Relaxed structures from a DFT study of an adlayer of EtCp on Si-terminated CoSi2(111)

They can include metastable forms and reference structures, such as a clean host or a free molecule. Learned potentials proposed many of the starting structures, and made any amorphous part.

A slab (C7Co36H9Si72), relaxed in rev-vdW-DF2 with the first 54 atoms held:
124
Lattice="11.3475 0 0 -5.6737 9.8272 0 0 0 32.5" pbc="T T F"
Si 0 2.184 6
Si 3.783 2.184 6
Si 7.565 2.184 6
Si -1.891 5.46 6
Si 1.891 5.46 6
Si 5.674 5.46 6
Si -3.782 8.735 6
Si 0 8.735 6
Si 3.783 8.735 6
Co 1.891 1.092 6.772
Co 5.674 1.092 6.772
Co 9.456 1.092 6.772
Co 0 4.368 6.772
Co 3.783 4.368 6.772
Co 7.565 4.368 6.772
Co -1.891 7.643 6.772
Co 1.891 7.643 6.772
Co 5.674 7.643 6.772
Si 0 0 7.544
Si 3.783 0 7.544
Si 7.565 0 7.544
Si -1.891 3.276 7.544
Si 1.891 3.276 7.544
Si 5.674 3.276 7.544
Si -3.783 6.552 7.544
Si 0 6.552 7.544
Si 3.783 6.552 7.544
Si 1.891 1.092 9.088
Si 5.674 1.092 9.088
Si 9.456 1.092 9.088
Si 0 4.368 9.088
Si 3.783 4.368 9.088
Si 7.565 4.368 9.088
Si -1.891 7.643 9.088
Si 1.891 7.643 9.088
Si 5.674 7.643 9.088
Co 0 0 9.861
Co 3.783 0 9.861
Co 7.565 0 9.861
Co -1.891 3.276 9.861
Co 1.891 3.276 9.861
Co 5.674 3.276 9.861
Co -3.783 6.552 9.861
Co 0 6.552 9.861
Co 3.783 6.552 9.861
Si 0 2.184 10.633
Si 3.783 2.184 10.633
Si 7.565 2.184 10.633
Si -1.891 5.46 10.633
Si 1.891 5.46 10.633
Si 5.674 5.46 10.633
Si -3.782 8.735 10.633
Si 0 8.735 10.633
Si 3.783 8.735 10.633
Si -1.863 3.251 12.179
Si 1.913 3.252 12.196
Si 5.715 3.256 12.191
Si -3.754 6.531 12.188
Si 0.032 6.533 12.188
Si 3.818 6.544 12.192
Si -5.652 9.813 12.179
Si -1.862 9.809 12.19
Si 1.926 9.812 12.193
Co 3.818 2.17 12.931
Co -1.866 5.444 12.94
Co 1.926 5.449 12.931
Co 5.701 5.442 12.931
Co -3.757 8.716 12.937
Co 0.028 8.719 12.939
Co 0.019 2.164 12.975
Co 7.594 2.165 12.956
Co 3.808 8.724 12.955
Si 1.913 1.077 13.678
Si 5.7 1.08 13.712
Si 9.475 1.077 13.734
Si 0.022 4.356 13.677
Si 3.806 4.355 13.702
Si 7.59 4.353 13.697
Si -1.871 7.631 13.7
Si 1.915 7.632 13.712
Si 5.695 7.633 13.698
Si 3.815 2.175 15.241
Si 5.695 5.446 15.241
Si 1.924 5.451 15.241
Si 0.004 8.71 15.237
Si -0.033 2.138 15.321
Si 7.603 2.176 15.281
Si -1.875 5.461 15.255
Si -3.754 8.711 15.252
Si 3.817 8.73 15.278
Co 1.923 1.079 15.953
Co 5.692 1.083 16.022
Co 0.026 4.367 15.952
Co 3.806 4.356 16.011
Co 7.584 4.358 15.991
Co -1.872 7.633 16.013
Co 1.912 7.627 16.023
Co 5.693 7.628 15.993
Co 9.419 1.039 16.116
Si 1.903 3.265 16.622
Si 1.844 9.78 16.64
Si -1.864 3.323 16.74
Si 5.685 3.274 16.681
Si -3.776 6.538 16.671
Si 0.016 6.533 16.667
Si 3.802 6.534 16.675
Si -1.88 9.825 16.659
Si -5.602 9.799 16.75
C 9.436 1.019 18.223
C 9.556 2.507 18.548
C 10.779 0.392 18.585
H 8.591 0.537 18.743
H 2.192 0.732 19.049
H 8.705 2.933 19.103
H 5.059 9.263 19.128
C 0.217 1.471 19.236
C -0.465 2.648 19.187
H 2.466 3.182 19.59
H -0.09 3.604 19.556
C 1.565 1.212 19.827
C 2.285 2.436 20.381
H 1.454 0.444 20.615
H 3.261 2.154 20.8
H 1.703 2.923 21.177

A slab (C7Co36H9Si72), relaxed in rev-vdW-DF2 with the first 54 atoms held:
124
Lattice="11.3475 0 0 -5.6737 9.8272 0 0 0 32.5" pbc="T T F"
Si 0 2.184 6
Si 3.783 2.184 6
Si 7.565 2.184 6
Si -1.891 5.46 6
Si 1.891 5.46 6
Si 5.674 5.46 6
Si -3.782 8.735 6
Si 0 8.735 6
Si 3.783 8.735 6
Co 1.891 1.092 6.772
Co 5.674 1.092 6.772
Co 9.456 1.092 6.772
Co 0 4.368 6.772
Co 3.783 4.368 6.772
Co 7.565 4.368 6.772
Co -1.891 7.643 6.772
Co 1.891 7.643 6.772
Co 5.674 7.643 6.772
Si 0 0 7.544
Si 3.783 0 7.544
Si 7.565 0 7.544
Si -1.891 3.276 7.544
Si 1.891 3.276 7.544
Si 5.674 3.276 7.544
Si -3.783 6.552 7.544
Si 0 6.552 7.544
Si 3.783 6.552 7.544
Si 1.891 1.092 9.088
Si 5.674 1.092 9.088
Si 9.456 1.092 9.088
Si 0 4.368 9.088
Si 3.783 4.368 9.088
Si 7.565 4.368 9.088
Si -1.891 7.643 9.088
Si 1.891 7.643 9.088
Si 5.674 7.643 9.088
Co 0 0 9.861
Co 3.783 0 9.861
Co 7.565 0 9.861
Co -1.891 3.276 9.861
Co 1.891 3.276 9.861
Co 5.674 3.276 9.861
Co -3.783 6.552 9.861
Co 0 6.552 9.861
Co 3.783 6.552 9.861
Si 0 2.184 10.633
Si 3.783 2.184 10.633
Si 7.565 2.184 10.633
Si -1.891 5.46 10.633
Si 1.891 5.46 10.633
Si 5.674 5.46 10.633
Si -3.782 8.735 10.633
Si 0 8.735 10.633
Si 3.783 8.735 10.633
Si -1.866 3.255 12.188
Si 1.896 3.251 12.196
Si 5.719 3.253 12.193
Si -3.764 6.536 12.184
Si 0.025 6.537 12.184
Si 3.809 6.56 12.195
Si -5.66 9.814 12.179
Si -1.872 9.816 12.184
Si 1.918 9.814 12.191
Co 3.812 2.176 12.926
Co -1.872 5.448 12.926
Co 1.916 5.447 12.929
Co 5.695 5.442 12.923
Co -3.769 8.721 12.93
Co 0.016 8.722 12.928
Co -0.005 2.155 12.99
Co 7.61 2.156 12.965
Co 3.8 8.751 12.98
Si 1.912 1.077 13.672
Si 5.694 1.081 13.703
Si 0.013 4.36 13.686
Si 3.802 4.362 13.698
Si 7.585 4.357 13.704
Si -1.878 7.632 13.692
Si 1.907 7.635 13.703
Si 5.689 7.633 13.696
Si 9.471 1.078 13.823
Si 3.816 2.19 15.23
Si -1.882 5.487 15.225
Si 1.903 5.454 15.24
Si 5.694 5.452 15.232
Si -3.748 8.716 15.233
Si -0.008 8.72 15.222
Si -0.01 2.142 15.323
Si 7.6 2.175 15.276
Si 3.81 8.754 15.306
Co 1.932 1.093 15.945
Co 5.69 1.109 16.011
Co -0.003 4.362 15.975
Co 3.802 4.368 16.006
Co 7.585 4.363 16.007
Co -1.878 7.644 16.008
Co 1.902 7.63 16.002
Co 5.696 7.634 15.983
Co 9.456 1.07 16.311
Si 1.905 3.287 16.616
Si 1.789 9.764 16.622
Si 3.805 0.004 16.66
Si -1.888 3.334 16.654
Si 5.681 3.296 16.693
Si -3.773 6.545 16.681
Si 0.008 6.545 16.679
Si 3.8 6.546 16.665
Si -5.548 9.768 16.755
C 9.732 0.449 18.304
C 9.471 1.872 18.481
H 3.321 9.514 18.574
C 11.163 0.209 18.691
H 8.463 2.211 18.744
H 2.407 1.373 19.057
C -0.675 2.44 19.105
C 0.3 1.488 19.237
H 5.742 9.11 19.221
H -0.579 3.487 19.391
H 1.915 3.8 19.589
C 1.661 1.647 19.83
C 1.97 3.036 20.381
H 1.783 0.886 20.623
H 2.984 3.069 20.802
H 1.262 3.32 21.174

A slab (C7Co36H9Si72), relaxed in rev-vdW-DF2 with the first 54 atoms held:
124
Lattice="11.3475 0 0 -5.6737 9.8272 0 0 0 32.5" pbc="T T F"
Si 0 2.184 6
Si 3.783 2.184 6
Si 7.565 2.184 6
Si -1.891 5.46 6
Si 1.891 5.46 6
Si 5.674 5.46 6
Si -3.782 8.735 6
Si 0 8.735 6
Si 3.783 8.735 6
Co 1.891 1.092 6.772
Co 5.674 1.092 6.772
Co 9.456 1.092 6.772
Co 0 4.368 6.772
Co 3.783 4.368 6.772
Co 7.565 4.368 6.772
Co -1.891 7.643 6.772
Co 1.891 7.643 6.772
Co 5.674 7.643 6.772
Si 0 0 7.544
Si 3.783 0 7.544
Si 7.565 0 7.544
Si -1.891 3.276 7.544
Si 1.891 3.276 7.544
Si 5.674 3.276 7.544
Si -3.783 6.552 7.544
Si 0 6.552 7.544
Si 3.783 6.552 7.544
Si 1.891 1.092 9.088
Si 5.674 1.092 9.088
Si 9.456 1.092 9.088
Si 0 4.368 9.088
Si 3.783 4.368 9.088
Si 7.565 4.368 9.088
Si -1.891 7.643 9.088
Si 1.891 7.643 9.088
Si 5.674 7.643 9.088
Co 0 0 9.861
Co 3.783 0 9.861
Co 7.565 0 9.861
Co -1.891 3.276 9.861
Co 1.891 3.276 9.861
Co 5.674 3.276 9.861
Co -3.783 6.552 9.861
Co 0 6.552 9.861
Co 3.783 6.552 9.861
Si 0 2.184 10.633
Si 3.783 2.184 10.633
Si 7.565 2.184 10.633
Si -1.891 5.46 10.633
Si 1.891 5.46 10.633
Si 5.674 5.46 10.633
Si -3.782 8.735 10.633
Si 0 8.735 10.633
Si 3.783 8.735 10.633
Si -1.861 3.255 12.192
Si 1.915 3.251 12.191
Si 5.711 3.252 12.191
Si -3.753 6.535 12.19
Si 0.032 6.534 12.188
Si 3.813 6.545 12.196
Si -5.651 9.816 12.179
Si -1.859 9.813 12.188
Si 1.927 9.816 12.179
Co 3.812 2.17 12.931
Co -1.864 5.444 12.939
Co 1.918 5.436 12.931
Co 5.703 5.438 12.932
Co -3.754 8.723 12.937
Co 0.027 8.721 12.942
Co 0.022 2.169 12.954
Co 7.596 2.17 12.954
Co 3.809 8.729 12.974
Si 1.911 1.079 13.695
Si 5.699 1.078 13.697
Si 9.478 1.083 13.733
Si 0.022 4.354 13.713
Si 3.805 4.354 13.702
Si 7.589 4.352 13.712
Si -1.87 7.633 13.7
Si 1.913 7.63 13.683
Si 5.697 7.632 13.68
Si 3.806 2.173 15.24
Si 1.914 5.438 15.241
Si 5.698 5.439 15.242
Si -1.867 5.471 15.236
Si 0.022 2.159 15.275
Si 7.588 2.157 15.278
Si -3.745 8.723 15.251
Si 0.009 8.721 15.256
Si 3.804 8.787 15.32
Co 1.917 1.085 15.989
Co 5.691 1.081 15.991
Co 0.024 4.359 16.024
Co 3.804 4.354 16.011
Co 7.583 4.359 16.022
Co -1.872 7.634 16.014
Co 1.905 7.624 15.962
Co 5.7 7.626 15.957
Co 9.479 1.152 16.11
Si -1.873 3.34 16.639
Si 3.794 6.544 16.625
Si 3.797 0.003 16.672
Si 1.916 3.269 16.674
Si 5.682 3.269 16.679
Si -3.773 6.545 16.662
Si 0.024 6.547 16.67
Si -5.613 9.785 16.736
Si 1.864 9.784 16.745
C 9.492 1.193 18.216
C 8.27 0.344 18.555
C 10.711 0.352 18.57
H 9.488 2.166 18.737
H 5.701 7.236 18.964
H 0.178 0.888 19.078
H 7.467 0.871 19.093
C 3.149 8.97 19.214
C 4.511 8.97 19.245
H 2.522 8.164 19.602
C 5.39 7.894 19.801
H -4.039 8.942 19.79
H 4.797 7.261 20.481
C -4.694 8.409 20.497
H -4.115 7.573 20.913
H -4.94 9.099 21.319

A slab (C7Co36H9Si72), relaxed in rev-vdW-DF2 with the first 54 atoms held:
124
Lattice="11.3475 0 0 -5.6737 9.8272 0 0 0 32.5" pbc="T T F"
Si 0 2.184 6
Si 3.783 2.184 6
Si 7.565 2.184 6
Si -1.891 5.46 6
Si 1.891 5.46 6
Si 5.674 5.46 6
Si -3.782 8.735 6
Si 0 8.735 6
Si 3.783 8.735 6
Co 1.891 1.092 6.772
Co 5.674 1.092 6.772
Co 9.456 1.092 6.772
Co 0 4.368 6.772
Co 3.783 4.368 6.772
Co 7.565 4.368 6.772
Co -1.891 7.643 6.772
Co 1.891 7.643 6.772
Co 5.674 7.643 6.772
Si 0 0 7.544
Si 3.783 0 7.544
Si 7.565 0 7.544
Si -1.891 3.276 7.544
Si 1.891 3.276 7.544
Si 5.674 3.276 7.544
Si -3.783 6.552 7.544
Si 0 6.552 7.544
Si 3.783 6.552 7.544
Si 1.891 1.092 9.088
Si 5.674 1.092 9.088
Si 9.456 1.092 9.088
Si 0 4.368 9.088
Si 3.783 4.368 9.088
Si 7.565 4.368 9.088
Si -1.891 7.643 9.088
Si 1.891 7.643 9.088
Si 5.674 7.643 9.088
Co 0 0 9.861
Co 3.783 0 9.861
Co 7.565 0 9.861
Co -1.891 3.276 9.861
Co 1.891 3.276 9.861
Co 5.674 3.276 9.861
Co -3.783 6.552 9.861
Co 0 6.552 9.861
Co 3.783 6.552 9.861
Si 0 2.184 10.633
Si 3.783 2.184 10.633
Si 7.565 2.184 10.633
Si -1.891 5.46 10.633
Si 1.891 5.46 10.633
Si 5.674 5.46 10.633
Si -3.782 8.735 10.633
Si 0 8.735 10.633
Si 3.783 8.735 10.633
Si 1.912 3.249 12.191
Si 5.712 3.25 12.191
Si -1.861 3.254 12.192
Si -3.754 6.536 12.189
Si 0.03 6.533 12.187
Si 3.813 6.545 12.196
Si -5.652 9.816 12.179
Si -1.861 9.813 12.188
Si 1.928 9.815 12.18
Co 3.809 2.17 12.93
Co -1.866 5.445 12.939
Co 1.917 5.436 12.929
Co 5.703 5.436 12.931
Co -3.755 8.724 12.938
Co 0.025 8.721 12.938
Co 0.02 2.168 12.956
Co 7.597 2.167 12.957
Co 3.809 8.729 12.98
Si 1.908 1.079 13.698
Si 5.698 1.078 13.691
Si 9.479 1.083 13.741
Si 0.02 4.354 13.71
Si 3.804 4.355 13.699
Si 7.588 4.351 13.712
Si -1.872 7.633 13.699
Si 1.911 7.63 13.675
Si 5.698 7.63 13.677
Si 3.798 2.175 15.237
Si 1.912 5.441 15.238
Si 5.699 5.436 15.24
Si -1.87 5.471 15.238
Si 0.017 2.158 15.28
Si 7.596 2.157 15.283
Si -3.751 8.724 15.253
Si 0.006 8.722 15.251
Si 3.809 8.789 15.328
Co 1.905 7.628 15.95
Co 1.907 1.084 15.992
Co 5.687 1.087 15.982
Co 0.023 4.362 16.018
Co 3.803 4.354 16.008
Co 7.581 4.358 16.023
Co -1.874 7.635 16.012
Co 5.701 7.619 15.952
Co 9.487 1.149 16.132
Si -1.873 3.346 16.644
Si 3.796 6.543 16.618
Si 3.8 0.005 16.657
Si 1.915 3.273 16.667
Si 5.679 3.269 16.677
Si -3.776 6.545 16.668
Si 0.023 6.551 16.665
Si 1.853 9.792 16.728
Si -5.617 9.774 16.77
C 9.507 1.101 18.238
C 8.248 0.293 18.547
C 10.715 0.233 18.62
H 9.529 2.075 18.755
H 0.793 1.803 19.018
H -3.604 9.41 19.044
H 7.462 0.823 19.105
C 4.428 8.812 19.141
C 3.074 8.86 19.135
C 0.405 0.904 19.529
H 5.019 7.958 19.475
H 2.415 8.054 19.46
C -4.114 9.821 19.932
H -0.128 1.26 20.431
H 2.309 0.55 20.514
H -4.457 8.975 20.546

A slab (C7Co36H9Si72), relaxed in rev-vdW-DF2 with the first 54 atoms held:
124
Lattice="11.3475 0 0 -5.6737 9.8272 0 0 0 32.5" pbc="T T F"
Si 0 2.184 6
Si 3.783 2.184 6
Si 7.565 2.184 6
Si -1.891 5.46 6
Si 1.891 5.46 6
Si 5.674 5.46 6
Si -3.782 8.735 6
Si 0 8.735 6
Si 3.783 8.735 6
Co 1.891 1.092 6.772
Co 5.674 1.092 6.772
Co 9.456 1.092 6.772
Co 0 4.368 6.772
Co 3.783 4.368 6.772
Co 7.565 4.368 6.772
Co -1.891 7.643 6.772
Co 1.891 7.643 6.772
Co 5.674 7.643 6.772
Si 0 0 7.544
Si 3.783 0 7.544
Si 7.565 0 7.544
Si -1.891 3.276 7.544
Si 1.891 3.276 7.544
Si 5.674 3.276 7.544
Si -3.783 6.552 7.544
Si 0 6.552 7.544
Si 3.783 6.552 7.544
Si 1.891 1.092 9.088
Si 5.674 1.092 9.088
Si 9.456 1.092 9.088
Si 0 4.368 9.088
Si 3.783 4.368 9.088
Si 7.565 4.368 9.088
Si -1.891 7.643 9.088
Si 1.891 7.643 9.088
Si 5.674 7.643 9.088
Co 0 0 9.861
Co 3.783 0 9.861
Co 7.565 0 9.861
Co -1.891 3.276 9.861
Co 1.891 3.276 9.861
Co 5.674 3.276 9.861
Co -3.783 6.552 9.861
Co 0 6.552 9.861
Co 3.783 6.552 9.861
Si 0 2.184 10.633
Si 3.783 2.184 10.633
Si 7.565 2.184 10.633
Si -1.891 5.46 10.633
Si 1.891 5.46 10.633
Si 5.674 5.46 10.633
Si -3.782 8.735 10.633
Si 0 8.735 10.633
Si 3.783 8.735 10.633
Si 3.806 0.008 12.196
Si -1.869 3.267 12.184
Si 1.921 3.264 12.188
Si 5.691 3.27 12.179
Si 0.041 6.523 12.193
Si 3.807 6.535 12.19
Si 7.57 6.524 12.195
Si -5.65 9.812 12.183
Si 1.909 9.816 12.183
Co 0.019 2.173 12.926
Co 7.583 2.179 12.93
Co -1.866 5.449 12.923
Co -3.76 8.72 12.929
Co 0.02 8.713 12.926
Co 3.801 8.728 12.928
Co 3.805 2.202 12.99
Co 1.936 5.434 12.965
Co 5.669 5.436 12.98
Si 1.904 1.084 13.686
Si 5.696 1.081 13.671
Si 9.471 1.086 13.692
Si 0.019 4.356 13.704
Si 7.581 4.359 13.697
Si -1.877 7.628 13.698
Si 1.91 7.631 13.703
Si 5.688 7.633 13.703
Si 3.801 4.362 13.822
Si -0.021 2.162 15.225
Si 7.598 2.163 15.233
Si -1.876 5.445 15.232
Si -3.773 8.727 15.24
Si 0.01 8.702 15.23
Si 3.79 8.75 15.222
Si 3.813 2.213 15.323
Si 1.916 5.434 15.275
Si 5.671 5.426 15.306
Co 5.692 1.055 15.945
Co 1.893 1.098 15.975
Co 9.461 1.079 16.008
Co 0.012 4.353 16.007
Co 7.582 4.351 15.985
Co -1.883 7.625 16.006
Co 1.883 7.621 16.011
Co 5.69 7.641 16.002
Co 3.801 4.379 16.309
Si 3.785 6.672 16.622
Si -1.895 9.808 16.613
Si 1.841 3.245 16.651
Si -1.883 3.27 16.682
Si -3.77 6.538 16.665
Si -0.015 6.534 16.692
Si -5.665 9.824 16.679
Si 1.899 9.805 16.66
Si 5.785 3.195 16.756
C 4.477 4.446 18.303
C 3.109 3.972 18.475
H 4.777 5.464 18.57
C 5.389 3.319 18.693
H 2.317 4.682 18.737
H 5.649 0.487 19.054
C 3.205 2.646 19.1
C 4.513 2.266 19.233
H 6.317 3.555 19.227
H 2.34 2.049 19.384
H -2.385 9.553 19.573
C 5.041 1 19.825
C 3.979 0.049 20.369
H 5.761 1.266 20.622
H -1.228 8.974 20.787
H 3.382 0.523 21.162

A slab (C14Co36H18Si72), relaxed in rev-vdW-DF2 with the first 54 atoms held:
140
Lattice="11.3475 0 0 -5.6737 9.8272 0 0 0 32.5" pbc="T T F"
Si 0 2.184 6
Si 3.783 2.184 6
Si 7.565 2.184 6
Si -1.891 5.46 6
Si 1.891 5.46 6
Si 5.674 5.46 6
Si -3.782 8.735 6
Si 0 8.735 6
Si 3.783 8.735 6
Co 1.891 1.092 6.772
Co 5.674 1.092 6.772
Co 9.456 1.092 6.772
Co 0 4.368 6.772
Co 3.783 4.368 6.772
Co 7.565 4.368 6.772
Co -1.891 7.643 6.772
Co 1.891 7.643 6.772
Co 5.674 7.643 6.772
Si 0 0 7.544
Si 3.783 0 7.544
Si 7.565 0 7.544
Si -1.891 3.276 7.544
Si 1.891 3.276 7.544
Si 5.674 3.276 7.544
Si -3.783 6.552 7.544
Si 0 6.552 7.544
Si 3.783 6.552 7.544
Si 1.891 1.092 9.088
Si 5.674 1.092 9.088
Si 9.456 1.092 9.088
Si 0 4.368 9.088
Si 3.783 4.368 9.088
Si 7.565 4.368 9.088
Si -1.891 7.643 9.088
Si 1.891 7.643 9.088
Si 5.674 7.643 9.088
Co 0 0 9.861
Co 3.783 0 9.861
Co 7.565 0 9.861
Co -1.891 3.276 9.861
Co 1.891 3.276 9.861
Co 5.674 3.276 9.861
Co -3.783 6.552 9.861
Co 0 6.552 9.861
Co 3.783 6.552 9.861
Si 0 2.184 10.633
Si 3.783 2.184 10.633
Si 7.565 2.184 10.633
Si -1.891 5.46 10.633
Si 1.891 5.46 10.633
Si 5.674 5.46 10.633
Si -3.782 8.735 10.633
Si 0 8.735 10.633
Si 3.783 8.735 10.633
Si 3.813 0.017 12.191
Si -1.87 3.258 12.174
Si 1.909 3.263 12.195
Si 5.699 3.264 12.185
Si 0.046 6.531 12.194
Si 3.806 6.542 12.18
Si 7.568 6.526 12.191
Si -5.653 9.816 12.17
Si 1.921 9.814 12.183
Co 7.583 2.168 12.937
Co -1.869 5.451 12.929
Co -3.748 8.727 12.921
Co 0.025 8.728 12.922
Co 3.805 8.724 12.945
Co 0.014 2.166 12.956
Co 3.807 2.207 12.965
Co 1.941 5.438 12.974
Co 5.666 5.43 12.982
Si 1.905 1.085 13.68
Si 5.692 1.087 13.704
Si 9.466 1.082 13.702
Si 0.018 4.357 13.674
Si 7.585 4.355 13.669
Si -1.866 7.637 13.688
Si 1.914 7.638 13.703
Si 5.694 7.642 13.652
Si 3.795 4.363 13.817
Si 7.615 2.174 15.239
Si -1.873 5.471 15.239
Si -3.735 8.736 15.227
Si 0.012 8.724 15.216
Si -0.059 2.138 15.275
Si 3.802 2.198 15.27
Si 1.952 5.469 15.297
Si 5.641 5.462 15.31
Si 3.815 8.773 15.259
Co 0.02 4.385 15.95
Co 7.566 4.363 15.949
Co 5.713 7.666 15.915
Co 1.918 1.08 15.971
Co 5.69 1.094 16.014
Co -1.861 7.651 16.005
Co 1.921 7.652 15.999
Co 9.408 1.077 16.078
Co 3.776 4.367 16.314
Si 1.788 3.205 16.577
Si 5.727 3.241 16.627
Si -3.762 6.558 16.588
Si 1.853 9.799 16.645
Si 3.798 0 16.671
Si -1.871 3.35 16.729
Si 0.021 6.559 16.651
Si -5.615 9.813 16.737
Si 3.826 6.685 16.779
C 9.29 1.051 18.162
C 3.385 4.949 18.297
C 4.424 3.934 18.445
C 10.608 0.372 18.529
C 9.453 2.535 18.529
H 2.334 4.757 18.531
H 8.438 0.599 18.708
H 4.157 2.898 18.681
C 3.978 6.263 18.718
H 6.469 7.705 19.033
H 4.825 9.225 19.03
H 2.043 0.731 19.133
H 8.599 2.975 19.069
C 5.561 4.605 19.088
C -0.601 2.593 19.25
C 5.317 5.942 19.241
C 0.035 1.392 19.284
H 3.347 6.963 19.28
H 6.483 4.097 19.369
H -3.21 5.915 19.583
H -0.218 3.517 19.687
C 6.242 6.961 19.823
C 1.341 1.054 19.929
H 2.159 3.065 20.139
C 7.551 6.406 20.377
H 1.196 0.158 20.562
H 5.702 7.522 20.609
C 1.968 2.173 20.753
H -3.177 7.214 20.791
H 2.929 1.853 21.181
H 7.371 5.67 21.176
H 1.311 2.475 21.583

A slab (C14Co36H18Si72), relaxed in rev-vdW-DF2 with the first 54 atoms held:
140
Lattice="11.3475 0 0 -5.6737 9.8272 0 0 0 32.5" pbc="T T F"
Si 0 2.184 6
Si 3.783 2.184 6
Si 7.565 2.184 6
Si -1.891 5.46 6
Si 1.891 5.46 6
Si 5.674 5.46 6
Si -3.782 8.735 6
Si 0 8.735 6
Si 3.783 8.735 6
Co 1.891 1.092 6.772
Co 5.674 1.092 6.772
Co 9.456 1.092 6.772
Co 0 4.368 6.772
Co 3.783 4.368 6.772
Co 7.565 4.368 6.772
Co -1.891 7.643 6.772
Co 1.891 7.643 6.772
Co 5.674 7.643 6.772
Si 0 0 7.544
Si 3.783 0 7.544
Si 7.565 0 7.544
Si -1.891 3.276 7.544
Si 1.891 3.276 7.544
Si 5.674 3.276 7.544
Si -3.783 6.552 7.544
Si 0 6.552 7.544
Si 3.783 6.552 7.544
Si 1.891 1.092 9.088
Si 5.674 1.092 9.088
Si 9.456 1.092 9.088
Si 0 4.368 9.088
Si 3.783 4.368 9.088
Si 7.565 4.368 9.088
Si -1.891 7.643 9.088
Si 1.891 7.643 9.088
Si 5.674 7.643 9.088
Co 0 0 9.861
Co 3.783 0 9.861
Co 7.565 0 9.861
Co -1.891 3.276 9.861
Co 1.891 3.276 9.861
Co 5.674 3.276 9.861
Co -3.783 6.552 9.861
Co 0 6.552 9.861
Co 3.783 6.552 9.861
Si 0 2.184 10.633
Si 3.783 2.184 10.633
Si 7.565 2.184 10.633
Si -1.891 5.46 10.633
Si 1.891 5.46 10.633
Si 5.674 5.46 10.633
Si -3.782 8.735 10.633
Si 0 8.735 10.633
Si 3.783 8.735 10.633
Si -1.877 3.286 12.189
Si 1.883 3.256 12.185
Si 5.711 3.264 12.185
Si -3.767 6.543 12.179
Si 0.008 6.545 12.168
Si 3.797 6.574 12.184
Si -5.641 9.809 12.181
Si -1.878 9.821 12.177
Si 1.888 9.813 12.193
Co 3.803 2.188 12.912
Co 1.903 5.453 12.917
Co 5.682 5.455 12.915
Co -0.016 2.155 12.97
Co 7.6 2.166 12.959
Co -1.882 5.483 12.974
Co -3.748 8.712 12.962
Co -0.019 8.714 12.975
Co 3.8 8.771 12.966
Si 1.908 1.086 13.663
Si 5.68 1.087 13.685
Si 0.008 4.364 13.661
Si 3.793 4.368 13.683
Si 7.574 4.369 13.693
Si 1.903 7.638 13.654
Si 5.683 7.643 13.688
Si 9.462 1.094 13.808
Si -1.886 7.637 13.792
Si 3.8 2.223 15.202
Si 1.923 5.446 15.216
Si 5.659 5.457 15.205
Si -0.017 2.144 15.3
Si 7.581 2.184 15.264
Si -1.878 5.535 15.287
Si -3.731 8.719 15.27
Si -0.045 8.687 15.286
Si 3.821 8.785 15.285
Co 1.924 1.101 15.934
Co -0.001 4.365 15.929
Co 1.928 7.647 15.916
Co 5.667 1.106 15.982
Co 3.797 4.375 16.006
Co 7.571 4.369 15.988
Co 5.687 7.667 15.976
Co 9.44 1.088 16.307
Co -1.89 7.638 16.343
Si 3.78 0.082 16.625
Si -1.888 3.343 16.607
Si 1.896 3.283 16.609
Si 7.453 6.502 16.623
Si 3.8 6.562 16.64
Si 1.787 9.772 16.567
Si 5.674 3.294 16.682
Si 0.134 6.493 16.72
Si -5.555 9.796 16.77
C 9.663 0.474 18.286
C -1.625 6.932 18.325
C 9.411 1.905 18.439
H -2.351 6.14 18.534
C -1.892 8.326 18.586
H 3.244 9.549 18.564
C 11.086 0.225 18.698
H 8.403 2.258 18.681
C -0.177 6.688 18.652
H -2.904 8.679 18.805
H 4.833 1.191 19.026
H 2.31 1.386 19.062
C -0.746 2.462 19.099
H 0.096 5.753 19.155
C 0.285 7.948 19.244
C -0.702 8.896 19.236
H 5.638 9.129 19.245
C 0.215 1.504 19.255
H -0.649 3.509 19.382
H 1.87 3.8 19.581
H 1.296 8.087 19.626
C 5.02 0.446 19.824
H 7.176 0.728 19.844
C 1.577 1.659 19.846
C 1.903 3.048 20.386
H 4.173 0.549 20.526
C 6.324 0.785 20.536
H 1.7 0.9 20.642
H 2.916 3.071 20.814
H 6.291 1.805 20.943
H 1.195 3.352 21.171
H 6.521 0.091 21.367
